Relaxed crystal structures

KMo3O9 (C2/m), relaxed in r2SCAN+rVV10:
{"group": "C2/m", "cell": {"a": 14.111, "b": 7.66, "c": 6.36, "beta": 92.34}, "sites": [["K", "4i", 0.1827, 0.5, 0.3401], ["Mo", "4i", 0.1264, 0, 0.1399], ["Mo", "8j", 0.0626, 0.2596, 0.7669], ["O", "4h", 0, 0.2597, 0.5], ["O", "8j", 0.0851, 0.2375, 0.0878], ["O", "8j", 0.1763, 0.2603, 0.6977], ["O", "4i", 0.0406, 0, 0.806], ["O", "4i", 0.0407, 0.5, 0.7957], ["O", "4i", 0.1538, 0, 0.4023], ["O", "4i", 0.2313, 0, 0.0175]]}

CsMo3O9 (C2/m), relaxed in r2SCAN+rVV10:
{"group": "C2/m", "cell": {"a": 15.832, "b": 7.675, "c": 6.392, "beta": 94.28}, "sites": [["Cs", "4i", 0.1934, 0.5, 0.3319], ["Mo", "4i", 0.1121, 0, 0.148], ["Mo", "8j", 0.0551, 0.2604, 0.7707], ["O", "4h", 0, 0.259, 0.5], ["O", "8j", 0.0754, 0.2365, 0.0927], ["O", "8j", 0.1577, 0.2641, 0.7191], ["O", "4i", 0.0373, 0, 0.8104], ["O", "4i", 0.035, 0.5, 0.7975], ["O", "4i", 0.1342, 0, 0.4127], ["O", "4i", 0.2082, 0, 0.045]]}

Zr3MoO9 (P-3), relaxed in r2SCAN+rVV10:
{"group": "P-3", "cell": {"a": 6.433, "c": 10.789}, "sites": [["Zr", "6g", 0.3348, 0.0508, 0.1252], ["Mo", "2d", "1/3", "2/3", 0.3661], ["O", "2d", "1/3", "2/3", 0.5228], ["O", "6g", 0.3352, 0.9253, 0.3032], ["O", "6g", 0.6212, 0.9382, 0.0721], ["O", "2c", 0, 0, 0.1719], ["O", "2d", "2/3", "1/3", 0.1692]]}

Zr3O5(SO4) (P-3), relaxed in r2SCAN+rVV10:
{"group": "P-3", "cell": {"a": 6.379, "c": 9.982}, "sites": [["Zr", "6g", 0.3345, 0.0456, 0.1365], ["S", "2d", "1/3", "2/3", 0.3766], ["O", "2d", "1/3", "2/3", 0.5184], ["O", "6g", 0.3369, 0.8855, 0.319], ["O", "6g", 0.624, 0.9406, 0.0753], ["O", "2c", 0, 0, 0.1935], ["O", "2d", "2/3", "1/3", 0.1869]]}

Zr3O5(SO4) (P-3), relaxed in r2SCAN:
{"group": "P-3", "cell": {"a": 6.396, "c": 10.237}, "sites": [["Zr", "6g", 0.3343, 0.0456, 0.1332], ["S", "2d", "1/3", "2/3", 0.3675], ["O", "2d", "1/3", "2/3", 0.5058], ["O", "6g", 0.3402, 0.8865, 0.3111], ["O", "6g", 0.6248, 0.941, 0.0733], ["O", "2c", 0, 0, 0.1886], ["O", "2d", "2/3", "1/3", 0.1821]]}

Zr3O5(SeO4) (P-3), relaxed in r2SCAN+rVV10:
{"group": "P-3", "cell": {"a": 6.4, "c": 10.442}, "sites": [["Zr", "6g", 0.3349, 0.047, 0.1299], ["Se", "2d", "1/3", "2/3", 0.3736], ["O", "2d", "1/3", "2/3", 0.5253], ["O", "6g", 0.3333, 0.9048, 0.3103], ["O", "6g", 0.6221, 0.9395, 0.0729], ["O", "2c", 0, 0, 0.18], ["O", "2d", "2/3", "1/3", 0.1774]]}

USi3O9 (P-6c2), relaxed in r2SCAN+rVV10:
{"group": "P-6c2", "cell": {"a": 6.897, "c": 10.239}, "sites": [["U", "2c", "1/3", "2/3", 0], ["Si", "6k", 0.0593, 0.2728, 0.25], ["O", "6k", 0.2417, 0.1883, 0.25], ["O", "12l", 0.0942, 0.4228, 0.1206]]}

CrZr3O9 (P-3), relaxed in r2SCAN+rVV10:
{"group": "P-3", "cell": {"a": 6.406, "c": 10.3}, "sites": [["Zr", "6g", 0.3346, 0.0484, 0.1319], ["Cr", "2d", "1/3", "2/3", 0.3731], ["O", "2d", "1/3", "2/3", 0.5246], ["O", "6g", 0.3382, 0.9115, 0.3149], ["O", "6g", 0.6228, 0.9397, 0.0746], ["O", "2c", 0, 0, 0.1848], ["O", "2d", "2/3", "1/3", 0.1797]]}
